Relaxed structures: amorphous SiO2/HfO2 with an oxide layer of 75% Cs and 25% Na

Each slab has the added oxide between SiO2 below and HfO2 above. Learned potentials melted, quenched and relaxed it. DFT then relaxed only its middle, for up to 12 steps.

A slab (Cs6Hf24Na2O100Si24), relaxed in r2SCAN:
156
Lattice="10.5 0 0 0 10.5 0 0 0 30" pbc="T T F"
O 8.595 2.858 5.285
O 10.207 0.818 5.549
O 0.786 3.398 5.461
O 5.875 2.416 5.606
O 2.65 5.409 5.623
O 3.262 2.797 5.76
O 3.583 8.041 5.833
O 1.741 9.798 5.825
Si 10.053 2.413 5.887
O 4.184 0.282 6.045
Si 7.246 3.088 6.186
Si 2.167 3.931 6.164
O 9.866 8.601 6.243
Si 4.482 1.883 6.29
O 5.073 6.066 6.397
Si 3.532 6.531 6.437
O 7.477 7.368 6.435
Si 3.209 9.513 6.421
Si 0.245 10.005 6.359
O 7.181 4.684 6.469
Si 6.567 6.095 6.972
Si 8.673 8.107 7.267
O 10.048 2.59 7.497
O 7.49 2.323 7.595
O 2.063 4.099 7.799
O 4.572 2.184 7.88
O 0.291 10.341 7.949
O 2.935 6.519 7.958
O 3.147 9.309 8.023
O 8.343 9.506 8.062
Si 8.811 2.454 8.517
O 8.938 7.068 8.536
O 6.499 6.269 8.593
Si 2.335 5.307 8.87
Si 9.527 10.202 8.959
O 9.013 1.16 9.438
O 8.835 3.771 9.394
Si 4.703 1.846 9.471
O 0.912 5.643 9.547
Si 3.763 9.362 9.503
Si 7.731 6.757 9.617
O 4.12 0.399 9.72
O 5.065 8.443 9.901
O 6.216 1.984 10.099
O 3.38 5.292 10.109
Na 5.581 4.726 10.213
O 9.883 9.418 10.285
O 3.807 2.831 10.415
O 7.621 8.049 10.557
O 7.693 5.494 10.698
Si 8.656 4.189 10.935
O 2.983 8.878 10.876
Si 0.396 5.907 11.067
O 9.86 7.068 11.165
Si 9.037 8.471 11.355
Si 4.47 8.336 11.474
O 10.096 4.564 11.557
Si 6.649 2.051 11.725
Si 3.179 5.709 11.696
O 7.974 3.007 11.767
O 1.683 6.212 11.983
O 4.331 6.789 11.974
Si 3.862 2.911 12.083
O 5.465 2.959 12.357
O 6.868 0.673 12.465
O 3.421 4.401 12.562
O 5.279 9.116 12.551
Cs 0.131 0.732 12.659
O 2.912 1.848 12.743
O 8.937 8.991 12.789
Si 5.98 10.24 13.592
O 4.792 0.735 14
O 2.247 10.17 14.096
Si 3.176 0.92 14.204
Cs 7.345 6.898 14.277
Cs 0.579 4.004 14.766
O 6.715 9.629 14.812
O 2.982 1.97 15.41
O 8.415 4.611 15.403
Cs 4.334 5.053 16.137
Cs 8.969 1.143 16.207
Cs 0.827 8.321 16.245
O 1.635 5.614 16.535
Na 5.821 9.076 17.004
Hf 8.241 4.933 17.286
O 6.69 6.275 17.404
O 1.437 0.432 17.526
Hf 2.957 1.66 17.461
O 9.612 6.342 17.791
O 4.446 0.305 17.897
O 7.522 3.114 17.996
O 9.95 3.739 18.033
O 4.682 2.938 18.142
O 2.235 3.382 18.145
Hf 1.048 5.081 18.28
O 6.918 10.376 18.418
O 4.308 6.974 18.464
O 9.615 10.35 18.476
Hf 6.29 1.731 18.701
O 1.14 7.024 19.09
Hf 6.222 6.579 19.328
Hf 0.89 0.109 19.438
O 7.899 5.273 19.591
O 7.754 8.011 19.627
O 2.669 1.362 19.664
Hf 9.548 6.887 19.738
O 2.435 9.186 19.748
Hf 8.999 3.305 19.797
Hf 3.639 3.491 19.809
Hf 4.096 10.281 19.834
O 2.548 5.14 19.881
Hf 3.008 7.131 19.9
Hf 8.32 10.032 19.858
O 7.783 1.63 20.104
O 5.099 1.608 20.348
O 10.436 1.72 20.302
O 5.155 5.041 20.277
O 10.313 5.018 20.322
O 5.057 8.535 20.326
O 10.201 8.832 20.355
O 3.826 3.379 21.947
O 9.075 3.381 21.945
O 9.078 6.873 21.947
O 3.83 10.375 21.95
O 9.08 10.381 21.944
O 3.828 6.879 21.95
O 1.103 3.375 22.15
O 6.353 3.375 22.137
O 1.105 6.869 22.148
O 6.355 6.876 22.138
O 1.105 10.374 22.146
O 6.357 10.375 22.136
Hf 5.239 1.625 22.428
Hf 10.491 1.625 22.431
Hf 5.239 5.125 22.427
Hf 10.489 5.122 22.437
Hf 5.239 8.626 22.431
Hf 10.492 8.622 22.43
Hf 2.577 3.373 23.536
Hf 7.823 3.374 23.529
Hf 2.577 6.872 23.537
Hf 7.824 6.874 23.529
Hf 2.576 10.373 23.535
Hf 7.827 10.375 23.527
O 3.87 1.624 23.901
O 9.118 1.627 23.9
O 3.873 5.125 23.904
O 9.118 5.124 23.909
O 3.87 8.627 23.907
O 9.118 8.628 23.897
O 1.428 1.623 23.962
O 6.676 1.625 23.954
O 1.43 5.122 23.968
O 6.677 5.125 23.953
O 1.428 8.621 23.96
O 6.678 8.626 23.955

A slab (Cs6Hf24Na2O100Si24), relaxed in r2SCAN:
156
Lattice="10.5 0 0 0 10.5 0 0 0 30" pbc="T T F"
O 2.804 2.815 5.309
O 8.186 3.61 5.29
O 4.209 0.537 5.52
O 5.684 2.677 5.457
O 9.304 6.249 5.547
O 0.268 4.088 5.63
O 7.726 0.898 5.674
O 0.856 7.983 5.732
Si 4.201 2.12 5.882
Si 7.235 2.443 5.965
Si 9.264 4.665 5.964
O 3.549 8.567 6.04
O 8.827 8.846 5.973
O 6.186 9.282 5.953
Si 1.425 3.113 6.201
Si 9.853 7.605 6.283
Si 4.667 9.713 6.341
Si 7.643 9.903 6.366
O 0.707 1.694 6.595
Si 2.077 8.446 6.715
O 1.689 9.894 7.32
O 4.124 2.274 7.488
O 8.797 4.752 7.518
O 7.365 2.613 7.587
O 1.978 3.761 7.586
Si 0.971 0.713 7.877
O 2.145 7.383 7.948
O 10.065 7.369 7.909
O 4.688 10.034 7.929
O 7.71 10.076 7.976
Si 2.926 2.761 8.455
Si 7.881 3.848 8.505
O 10.11 0.345 8.64
O 1.993 1.491 8.885
Si 0.854 7.152 8.913
O 6.77 4.982 8.99
Si 8.69 10.377 9.253
Si 4.499 9.443 9.414
O 3.657 3.577 9.684
O 4.369 7.83 9.703
O 0.366 5.958 9.912
O 1.061 8.425 9.875
O 8.315 3.519 10.038
O 5.848 9.815 10.185
O 3.238 10.123 10.165
O 7.869 0.859 10.276
O 9.153 9.244 10.35
Si 7.291 4.766 10.539
Si 4.289 4.188 11.075
Si 0.047 8.796 11.065
Si 6.623 0.311 11.16
O 8.303 5.873 11.156
Si 4.233 7.309 11.242
O 5.924 4.357 11.308
O 3.772 5.754 11.284
Si 9.995 5.925 11.374
O 5.665 1.44 11.744
Si 2.671 9.853 11.66
O 1.02 9.875 11.861
O 5.685 7.496 12.007
O 10.187 7.498 11.95
O 3.211 8.325 12.048
O 3.786 3.163 12.227
O 0.016 4.862 12.38
O 7.1 9.799 12.379
O 3.265 0.531 12.588
Si 4.432 1.739 12.826
Si 6.809 8.286 12.827
Cs 0.781 2.282 13.551
O 7.458 7.768 14.101
O 4.842 1.778 14.314
Cs 1.372 6.071 14.582
Cs 7.138 3.081 15.796
O 2.13 3.522 15.799
Cs 3.305 10.436 16.346
Cs 8.161 6.356 16.547
Cs 8.006 10.146 16.472
Na 4.184 3.017 16.717
Si 1.124 3.347 17.039
O 0.509 1.821 17.144
O 0.076 4.617 17.085
O 5.643 1.293 17.195
O 5.429 4.928 17.197
Na 3.221 5.612 17.462
O 1.889 3.622 18.491
O 6.979 3.162 18.884
O 1.603 6.719 18.882
O 1.578 10.012 18.914
O 9.574 10.047 18.941
O 6.842 6.742 18.993
O 9.592 6.713 19.013
O 6.868 9.942 18.966
Hf 5.685 1.369 19.131
O 4.412 3.089 19.064
Hf 5.696 4.851 19.132
O 4.315 6.76 19.057
O 4.345 10.041 19.057
Hf 0.283 1.231 19.18
O 9.816 3.109 19.222
Hf 0.328 4.991 19.258
Hf 0.436 8.369 19.468
Hf 5.649 8.367 19.538
O 1.849 1.52 20.414
Hf 8.246 3.133 20.514
Hf 3.057 3.193 20.517
Hf 8.213 10.116 20.55
Hf 2.994 10.191 20.516
Hf 2.981 6.625 20.556
Hf 8.207 6.617 20.565
O 7.143 1.364 20.662
O 1.82 4.875 20.683
O 7.142 4.881 20.714
O 4.363 4.913 20.939
O 1.845 8.384 20.863
O 9.651 1.241 20.961
O 4.32 1.36 20.982
O 9.631 4.972 20.973
O 7.08 8.369 20.961
O 9.629 8.402 21.008
O 4.336 8.401 21.061
O 3.21 3.13 22.661
O 8.461 3.138 22.664
O 3.216 6.636 22.66
O 8.464 6.635 22.666
O 3.214 10.141 22.665
O 8.465 10.135 22.665
O 0.489 3.136 22.861
O 5.739 3.133 22.858
O 0.491 6.634 22.855
O 5.742 6.636 22.862
O 0.491 10.135 22.863
O 5.743 10.136 22.856
Hf 4.624 1.384 23.149
Hf 9.877 1.385 23.149
Hf 4.628 4.884 23.144
Hf 9.875 4.885 23.149
Hf 4.629 8.386 23.146
Hf 9.877 8.384 23.149
Hf 1.962 3.134 24.248
Hf 7.21 3.134 24.249
Hf 1.963 6.633 24.244
Hf 7.212 10.135 24.248
Hf 7.214 6.634 24.252
Hf 1.963 10.134 24.25
O 3.256 1.386 24.624
O 8.504 1.387 24.62
O 3.257 4.884 24.614
O 8.507 4.886 24.624
O 3.257 8.386 24.616
O 8.507 8.384 24.622
O 0.814 1.385 24.676
O 6.063 1.384 24.675
O 0.816 4.887 24.674
O 6.065 4.884 24.673
O 0.816 8.382 24.675
O 6.066 8.388 24.677

A slab (Cs6Hf24Na2O100Si24), relaxed in r2SCAN:
156
Lattice="10.5 0 0 0 10.5 0 0 0 30" pbc="T T F"
O 7.322 1.73 5.338
O 6.641 9.567 5.418
O 9.236 10.458 5.446
O 7.495 7.1 5.604
O 0.609 8.67 5.563
O 7.77 4.581 5.655
O 1.306 0.767 5.806
Si 7.697 0.242 5.89
O 10.034 6.24 5.869
O 4.83 7.526 6.005
O 2.22 6.694 6.063
Si 6.352 8.117 6.149
Si 0.179 10.134 6.101
Si 7.357 3.101 6.244
Si 8.454 5.959 6.246
O 3.028 2.708 6.277
O 4.219 4.967 6.366
Si 0.727 7.261 6.363
Si 3.73 6.478 6.63
O 5.844 3.1 6.862
Si 1.938 1.7 6.978
Si 4.263 3.494 7.032
O 8.655 2.882 7.173
O 7.672 0.173 7.524
O 6.643 8.289 7.732
O 0.143 10.117 7.731
O 0.671 2.4 7.779
O 8.443 6.073 7.879
O 0.541 7.594 7.964
O 2.887 0.908 8.065
O 3.634 6.554 8.227
Si 9.725 2.888 8.36
Si 7.491 9.409 8.533
O 3.903 3.24 8.625
Si 0.024 8.908 8.812
O 10.012 4.357 8.995
O 8.919 8.835 9.085
Si 3.409 1.877 9.325
Si 9.012 5.65 9.354
O 9.091 2.083 9.671
Si 3.875 6.583 9.761
O 6.654 9.795 9.812
O 4.606 1.005 9.928
O 4.247 8.145 10.052
O 5.078 5.62 10.216
O 10.182 6.435 10.186
O 0.963 9.002 10.181
O 7.709 5.798 10.351
O 2.468 6.119 10.387
O 2.546 2.482 10.519
Si 5.867 0.386 10.653
Si 1.004 5.929 11.012
O 6.872 1.565 11.051
Si 8.497 1.761 11.164
Si 6.289 5.883 11.286
O 0.851 4.403 11.488
Si 4.627 8.517 11.582
O 9.063 0.285 11.685
Si 1.483 8.624 11.724
O 0.643 1.709 11.769
Si 1.673 2.978 11.83
O 5.777 7.408 11.945
O 5.306 9.985 11.905
O 0.987 7.124 12.161
O 3.081 8.658 12.169
O 8.713 2.745 12.433
O 6.424 4.937 12.509
Si 10.413 0.562 12.599
O 0.771 9.687 12.724
O 2.401 3.139 13.195
Cs 5.062 2.551 13.302
Cs 8.975 5.859 13.483
Na 7.378 9.931 13.585
O 9.985 1.071 14.062
Si 8.758 2.283 14.112
O 7.421 1.504 14.477
O 9.194 3.519 14.995
Cs 5.584 5.804 15.184
O 7.016 8.497 15.181
Cs 2.15 9.745 15.682
Cs 1.468 3.615 15.886
O 4.864 0.344 16.613
Na 6.728 1.857 16.59
O 4.573 7.838 16.655
Hf 6.016 9.236 16.665
Cs 9.29 7.522 17.012
O 7.708 9.821 17.933
O 0.08 5.314 18.224
O 8.159 2.193 18.311
O 2.943 2.287 18.34
O 2.889 5.652 18.265
O 2.892 9.28 18.342
O 0.159 9.583 18.253
O 0.184 2.145 18.393
O 5.434 2.436 18.39
O 5.446 5.652 18.391
Hf 4.052 7.449 18.615
Hf 4.103 0.519 18.662
O 5.354 9.18 18.669
Hf 9.315 0.491 18.761
Hf 9.503 3.778 18.779
Hf 4.047 4.017 18.887
O 7.755 7.465 19.59
O 7.827 4.21 19.799
Hf 1.345 5.815 19.849
Hf 1.389 9.198 19.842
Hf 6.734 2.273 19.9
Hf 6.862 9.227 19.943
Hf 1.554 2.165 19.957
Hf 6.649 5.876 19.985
O 2.566 7.452 20.009
O 2.62 0.471 20.134
O 2.552 4.007 20.219
O 7.927 0.472 20.254
O 5.368 0.622 20.302
O 0.08 0.504 20.414
O 0.038 3.885 20.424
O 5.338 3.976 20.444
O 5.27 7.415 20.407
O 0.146 7.464 20.366
O 6.487 2.239 22.047
O 6.488 5.735 22.044
O 6.489 9.236 22.046
O 1.239 2.234 22.053
O 1.24 5.739 22.052
O 1.24 9.236 22.057
O 3.958 2.236 22.238
O 9.213 2.238 22.246
O 3.962 5.737 22.246
O 9.211 5.74 22.241
O 3.961 9.239 22.239
O 9.214 9.237 22.247
Hf 5.078 0.488 22.526
Hf 10.329 0.488 22.538
Hf 5.075 3.986 22.528
Hf 10.325 3.99 22.532
Hf 5.078 7.489 22.526
Hf 10.33 7.487 22.537
Hf 2.491 2.235 23.636
Hf 7.739 2.236 23.633
Hf 2.491 5.737 23.637
Hf 7.739 5.736 23.631
Hf 2.496 9.236 23.638
Hf 7.742 9.235 23.632
O 1.197 0.488 24.014
O 6.445 0.489 24
O 1.194 3.991 24.004
O 6.441 3.987 24.003
O 1.2 7.486 24.012
O 6.446 7.488 24
O 3.641 0.487 24.055
O 8.886 0.487 24.059
O 3.636 3.983 24.057
O 8.884 3.989 24.056
O 3.642 7.49 24.055
O 8.888 7.485 24.059

A slab (Cs6Hf24Na2O100Si24), relaxed in r2SCAN:
156
Lattice="10.5 0 0 0 10.5 0 0 0 30" pbc="T T F"
O 2.17 0.05 5.33
O 9.89 1.242 5.29
O 4.675 0.869 5.356
O 7.197 1.579 5.533
O 4.207 8.718 5.692
O 5.341 3.475 5.811
Si 0.76 0.581 5.983
Si 3.661 10.243 5.96
Si 5.706 1.906 6.075
O 4.379 6.017 6.069
O 2.787 3.875 6.172
Si 8.631 1.666 6.283
Si 4.265 4.461 6.524
Si 4.683 7.5 6.682
O 0.191 9.733 6.69
O 0.354 4.46 6.84
O 1.183 1.843 6.908
O 8.65 3.185 6.872
O 6.298 7.531 6.944
Si 1.56 3.396 7.12
O 8.454 5.859 7.247
O 8.646 0.603 7.525
Si 9.352 4.511 7.476
O 3.704 10.429 7.585
O 5.608 1.663 7.692
Si 7.62 7.162 7.831
O 8.622 8.437 7.828
Si 9.533 9.768 7.832
O 3.813 7.754 8.038
O 4.452 4.374 8.149
Si 4.726 0.668 8.616
O 2.054 3.38 8.665
O 9.582 4.357 9.072
O 1.489 8.153 9.083
Si 3.229 4.321 9.25
O 6.9 6.673 9.169
O 2.577 5.782 9.291
Si 2.882 7.352 9.29
O 5.801 10.167 9.306
O 10.096 9.893 9.374
O 4.016 1.556 9.741
O 9.179 7.02 9.823
Cs 8.097 2.056 10.109
Si 0.765 9.081 10.183
Si 9.385 5.484 10.279
Si 7.593 7.102 10.644
O 1.766 10.244 10.738
O 3.622 3.827 10.752
O 3.334 7.673 10.817
O 6.232 8.079 10.88
Si 5.926 9.646 10.88
O 7.934 5.398 11.092
Si 4.134 2.318 11.183
O 0.177 5.488 11.275
O 4.436 9.978 11.412
O 0.36 8.235 11.522
O 6.934 0.011 11.751
Si 2.954 10.372 11.84
O 5.546 2.456 11.892
O 8.284 7.823 11.996
O 3.061 1.486 12.167
Si 0.389 6.768 12.293
Si 3.171 7.681 12.441
Na 9.101 10.015 12.569
Na 6.437 4.636 12.673
O 1.931 6.677 12.861
O 2.684 9.192 12.952
O 4.544 7.186 13.08
O 8.597 1.567 13.233
Hf 6.76 1.43 13.407
O 9.835 6.565 13.513
Si 8.421 7.533 13.587
O 7.032 6.705 14
Cs 2.387 3.837 14.239
O 6.579 3.207 14.376
Si 5.446 6.927 14.457
O 8.788 8.768 14.457
O 6.268 0.123 14.842
O 4.893 5.538 15.008
O 5.169 8.247 15.342
Si 5.696 9.669 16.023
Hf 5.873 3.923 16.053
Cs 9.015 0.597 16.295
O 4.121 3.009 16.289
Cs 9.468 5.886 16.563
Cs 2.427 8.265 16.676
O 4.389 10.42 16.705
O 6.827 5.385 17.049
O 6.742 9.265 17.176
O 6.529 2.378 17.256
Hf 4.623 1.699 17.719
O 5.224 7.318 18.785
O 8.994 1.767 18.941
O 5.405 3.896 18.88
O 0.405 4.332 18.867
O 10.424 7.354 18.884
Hf 6.517 5.677 18.983
O 5.914 0.609 19.052
O 3.373 2.355 19.146
Hf 6.454 9.078 19.21
O 2.553 7.592 19.431
Hf 7 2.376 19.503
O 7.956 4.309 19.576
Hf 1.252 5.966 19.565
O 7.673 7.223 19.559
O 8.233 9.564 20.028
Cs 2.693 10.454 20.291
Hf 4.154 3.692 20.448
Hf 9.681 3.691 20.402
O 2.891 5.317 20.532
Hf 4.142 7.182 20.517
Hf 9.364 7.791 20.471
Hf 9.416 0.645 20.588
O 5.441 5.595 20.895
O 5.294 8.892 20.878
O 0.346 2.103 20.985
O 5.558 2.402 21.024
O 10.407 5.741 21.017
O 0.083 9.331 21.003
O 8.163 2.131 21.155
O 9.439 0.42 22.649
O 4.189 0.423 22.656
O 4.198 3.916 22.655
O 9.449 3.909 22.651
O 4.19 7.425 22.659
O 9.442 7.419 22.652
O 1.467 0.42 22.85
O 1.476 3.917 22.843
O 6.725 3.918 22.843
O 6.716 0.419 22.852
O 1.469 7.419 22.85
O 6.717 7.42 22.853
Hf 0.354 2.169 23.135
Hf 5.604 2.17 23.138
Hf 0.36 5.665 23.134
Hf 5.609 5.667 23.14
Hf 0.354 9.17 23.136
Hf 5.602 9.171 23.144
Hf 2.937 0.421 24.24
Hf 8.19 0.418 24.236
Hf 2.941 3.917 24.238
Hf 8.193 3.914 24.234
Hf 2.939 7.419 24.241
Hf 8.192 7.417 24.237
O 4.232 2.17 24.613
O 9.482 2.164 24.609
O 4.236 5.668 24.608
O 9.487 5.664 24.602
O 4.231 9.175 24.616
O 9.483 9.169 24.607
O 1.79 2.173 24.665
O 7.042 2.171 24.664
O 1.796 5.667 24.663
O 7.048 5.666 24.664
O 1.79 9.17 24.663
O 7.043 9.169 24.666

A slab (Cs6Hf24Na2O100Si24), relaxed in r2SCAN:
156
Lattice="10.5 0 0 0 10.5 0 0 0 30" pbc="T T F"
O 2.688 8.373 5.286
O 5.634 8.903 5.325
O 8.114 7.74 5.383
O 8.917 5.226 5.618
O 0.233 7.231 5.607
O 9.83 2.774 5.83
O 7.098 3.295 6.034
O 2.514 5.866 5.955
Si 9.237 6.753 6.045
Si 4.132 8.754 5.987
O 1.936 1.716 6.106
Si 1.753 7.309 6.133
Si 7.04 8.724 6.129
O 4.581 2.198 6.295
Si 8.638 3.799 6.331
O 4.945 4.82 6.276
O 7.721 10.191 6.349
O 3.812 10.216 6.595
O 10.269 0.332 6.702
Si 0.407 1.832 6.657
Si 5.612 3.394 6.699
Si 3.354 1.25 6.807
Si 3.883 5.871 6.851
O 4.424 7.41 6.875
Si 8.854 0.055 7.461
O 9.16 6.843 7.668
O 6.888 8.104 7.651
O 1.863 7.658 7.752
O 8.757 3.938 7.958
O 0.353 2.418 8.196
O 8.46 1.379 8.311
O 5.71 3.415 8.303
O 3.043 1.366 8.375
O 3.432 5.638 8.406
Si 8.254 7.881 8.523
O 9.001 9.326 8.506
Si 9.342 2.672 8.789
Si 2.546 6.866 9.03
O 5.179 0.373 9.739
O 3.589 7.972 9.723
Si 3.799 1.243 9.785
Si 5.451 3.686 9.89
O 8.077 7.241 9.964
O 4.204 2.732 10.307
O 9.266 2.646 10.396
O 5.044 5.114 10.546
O 1.839 6.616 10.506
O 6.825 3.361 10.627
O 2.738 0.674 10.847
O 6.521 8.926 11.031
Si 5.977 10.418 11.098
Si 3.014 7.646 11.218
O 7.237 0.923 11.37
Si 7.917 2.448 11.387
Si 7.605 7.757 11.455
Cs 1.532 3.764 11.966
Si 5.256 5.799 12.014
O 6.698 6.511 12.08
O 2.547 8.915 12.07
O 4.015 6.83 12.169
Si 3.145 10.456 12.283
O 4.814 10.456 12.267
O 8.751 8.142 12.432
O 8.311 2.864 12.837
Cs 10.025 0.138 12.876
O 5.213 4.817 13.317
O 2.502 0.648 13.509
Na 7.642 4.803 13.72
O 2.721 4.88 14.348
Cs 6.219 1.472 14.514
Si 4.263 4.878 14.73
Cs 9.934 7.543 14.945
O 8.616 10.028 15.386
Cs 2.085 2.265 15.696
O 4.728 3.638 15.726
O 8.38 5.241 15.714
O 4.644 6.077 15.773
Na 2.295 6.34 16.122
Cs 5.978 8.481 16.735
Si 8.665 0.201 16.806
O 9.841 1.378 16.972
O 7.24 0.94 17.163
O 0.351 5.232 17.274
Hf 4.862 4.709 17.516
Hf 8.817 4.949 17.482
O 1.513 0.351 18.031
O 6.673 5.58 17.965
O 9.024 9.723 18.072
O 3.398 6.01 18.172
Si 0.305 1.365 18.278
O 3.141 3.512 18.38
O 5.514 3.003 18.492
O 8.334 3.17 18.607
O 0.548 2.913 18.706
Hf 1.548 4.765 18.809
O 8.839 6.523 18.837
O 3.755 9.924 18.949
Hf 6.827 1.649 18.989
O 6.788 10.044 19.456
O 1.483 6.69 19.579
O 10.294 0.953 19.803
Hf 6.886 6.223 19.874
Hf 1.92 10.103 19.864
O 5.138 5.049 20.033
O 5.39 7.685 19.998
Hf 4.108 3.035 20.116
Hf 3.589 6.576 20.139
Hf 8.82 9.872 20.055
O 0.154 8.85 20.19
Hf 9.474 3.087 20.25
O 0.017 4.787 20.28
Hf 10.12 6.859 20.35
O 5.283 1.368 20.399
Hf 5.009 9.767 20.37
O 2.612 1.307 20.703
O 8.074 1.413 20.677
O 2.754 4.678 20.713
O 8.126 8.029 20.738
O 7.939 4.738 20.772
O 2.93 8.46 20.795
O 4.048 3.033 22.351
O 9.299 3.026 22.353
O 4.054 6.526 22.351
O 9.303 6.528 22.35
O 4.053 10.024 22.353
O 9.302 10.025 22.352
O 1.523 3.026 22.548
O 6.773 3.027 22.547
O 1.529 6.529 22.542
O 6.778 6.528 22.55
O 1.526 10.027 22.548
O 6.776 10.026 22.544
Hf 2.639 1.277 22.837
Hf 7.89 1.277 22.837
Hf 2.642 4.778 22.835
Hf 7.89 4.777 22.836
Hf 2.645 8.278 22.836
Hf 7.894 8.277 22.837
Hf 0.053 3.026 23.936
Hf 5.302 3.027 23.934
Hf 0.06 6.527 23.932
Hf 5.307 6.527 23.936
Hf 0.057 10.025 23.936
Hf 5.31 10.025 23.935
O 4.013 1.283 24.305
O 9.262 1.278 24.309
O 4.01 4.78 24.311
O 9.263 4.78 24.307
O 4.018 8.276 24.311
O 9.269 8.278 24.31
O 1.203 1.276 24.364
O 6.453 1.275 24.36
O 1.203 4.777 24.358
O 6.452 4.776 24.361
O 1.21 8.275 24.359
O 6.459 8.278 24.362

A slab (Cs6Hf24Na2O100Si24), relaxed in r2SCAN:
156
Lattice="10.5 0 0 0 10.5 0 0 0 30" pbc="T T F"
O 8.064 9.692 5.228
O 6.904 7.275 5.469
O 8.141 2.042 5.669
O 1.685 6.778 5.739
O 9.667 7.594 5.743
O 1.143 9.414 5.733
O 4.306 6.373 5.865
Si 8.178 8.204 5.933
O 1.596 1.596 6.047
O 2.412 4.269 6.107
Si 8.206 0.493 6.223
Si 0.683 7.931 6.267
O 10.346 3.455 6.421
Si 2.838 5.842 6.392
Si 5.647 7.048 6.521
Si 0.858 0.258 6.615
O 9.749 0.4 6.737
Si 1.409 3.101 6.68
Si 8.802 3.103 6.746
O 8.108 4.556 6.921
O 6.993 0.261 7.317
O 5.395 8.51 7.251
O 7.948 8.412 7.554
O 6.148 6.028 7.669
O 0.767 7.976 7.897
O 2.857 6.079 7.986
Si 6.639 9.309 7.986
O 8.52 2.298 8.142
O 1.36 10.481 8.137
Si 7.375 5.182 8.238
O 1.627 2.932 8.267
O 8.391 6.259 8.981
Si 0.899 9.18 8.988
O 5.505 9.874 9.06
O 6.852 3.969 9.172
O 3.769 3.904 9.252
Si 2.795 2.623 9.397
Si 7.666 2.631 9.472
Si 3.35 5.467 9.463
O 9.838 8.786 9.555
O 3.835 1.359 9.693
O 6.496 1.63 9.761
Si 8.731 7.621 9.849
Si 5.281 0.644 9.988
O 4.694 6.202 10.038
O 7.297 8.539 10.054
O 1.659 9.34 10.431
O 1.736 2.597 10.585
O 2.292 5.478 10.721
O 10.356 0.741 10.762
O 8.615 2.756 10.773
O 9.078 6.998 11.31
Si 6.426 9.034 11.425
O 5.736 0.001 11.457
Si 5.14 6.459 11.581
Si 0.872 10.228 11.565
Si 9.45 1.736 11.681
O 5.172 8.078 11.769
O 6.696 6.119 11.926
Si 1.621 2.376 12.161
O 1.881 0.748 12.407
Si 2.512 5.208 12.378
Si 8.053 6.82 12.545
O 10.394 9.389 12.547
O 8.502 0.758 12.565
O 0.027 2.592 12.601
O 4.095 5.725 12.567
O 7.634 8.719 12.594
O 2.582 3.529 12.736
Si 8.953 9.813 13.258
O 1.502 5.806 13.403
O 8.525 6.34 13.924
Na 10.146 4.646 14.389
O 9.002 9.763 14.793
Cs 3.353 3.115 15.788
Cs 3.759 6.712 15.768
Cs 10.454 7.38 15.901
Cs 7.329 2.495 16.105
Cs 2.173 10.384 16.285
Cs 6.758 9.145 16.366
O 9.734 4.707 16.684
O 4.827 0.978 16.8
O 5.21 4.774 16.834
Na 7.418 5.599 17.02
O 8.578 6.993 18.354
O 3.597 2.966 18.542
O 3.47 9.6 18.53
O 8.834 2.68 18.564
O 0.862 2.772 18.598
Hf 10.118 4.477 18.601
O 3.499 6.496 18.576
O 8.772 9.967 18.643
O 6.129 2.864 18.685
O 0.654 6.431 18.678
O 6.026 6.538 18.713
O 0.763 9.902 18.655
Hf 4.822 1.171 18.754
Hf 4.849 4.656 18.825
O 5.979 9.821 18.826
Hf 10.006 1.12 19.169
Hf 4.693 8.113 19.242
Hf 9.937 8.225 19.162
O 8.582 4.764 19.934
Hf 2.256 2.925 20.141
Hf 7.459 6.483 20.141
O 3.312 1.088 20.206
Hf 7.459 2.926 20.177
Hf 2.121 6.328 20.159
Hf 2.205 9.861 20.173
O 3.354 4.676 20.349
Hf 7.399 9.964 20.256
O 6.108 1.174 20.617
O 8.624 1.163 20.59
O 0.839 4.589 20.551
O 6.137 4.67 20.587
O 3.319 8.108 20.636
O 8.617 8.201 20.619
O 0.846 1.127 20.671
O 0.83 8.149 20.652
O 6.101 8.153 20.722
O 1.997 2.902 22.315
O 7.253 2.899 22.323
O 2.001 6.398 22.315
O 7.252 6.392 22.32
O 1.997 9.895 22.314
O 7.246 9.901 22.322
O 4.722 2.898 22.508
O 9.973 2.902 22.519
O 4.725 6.398 22.516
O 9.973 6.402 22.512
O 4.721 9.901 22.517
O 9.967 9.898 22.506
Hf 0.583 1.148 22.795
Hf 5.837 1.15 22.806
Hf 5.839 4.647 22.803
Hf 0.588 4.652 22.8
Hf 5.835 8.149 22.803
Hf 0.587 8.152 22.796
Hf 3.249 2.898 23.899
Hf 8.501 2.899 23.91
Hf 3.249 6.397 23.902
Hf 8.502 6.398 23.904
Hf 3.246 9.898 23.901
Hf 8.5 9.898 23.903
O 1.95 1.148 24.267
O 9.645 1.144 24.323
O 4.391 1.153 24.327
O 7.203 1.152 24.282
O 4.394 4.644 24.322
O 7.204 4.648 24.281
O 1.951 4.653 24.277
O 9.647 4.653 24.328
O 4.395 8.148 24.327
O 7.206 8.148 24.273
O 1.954 8.15 24.271
O 9.648 8.151 24.324
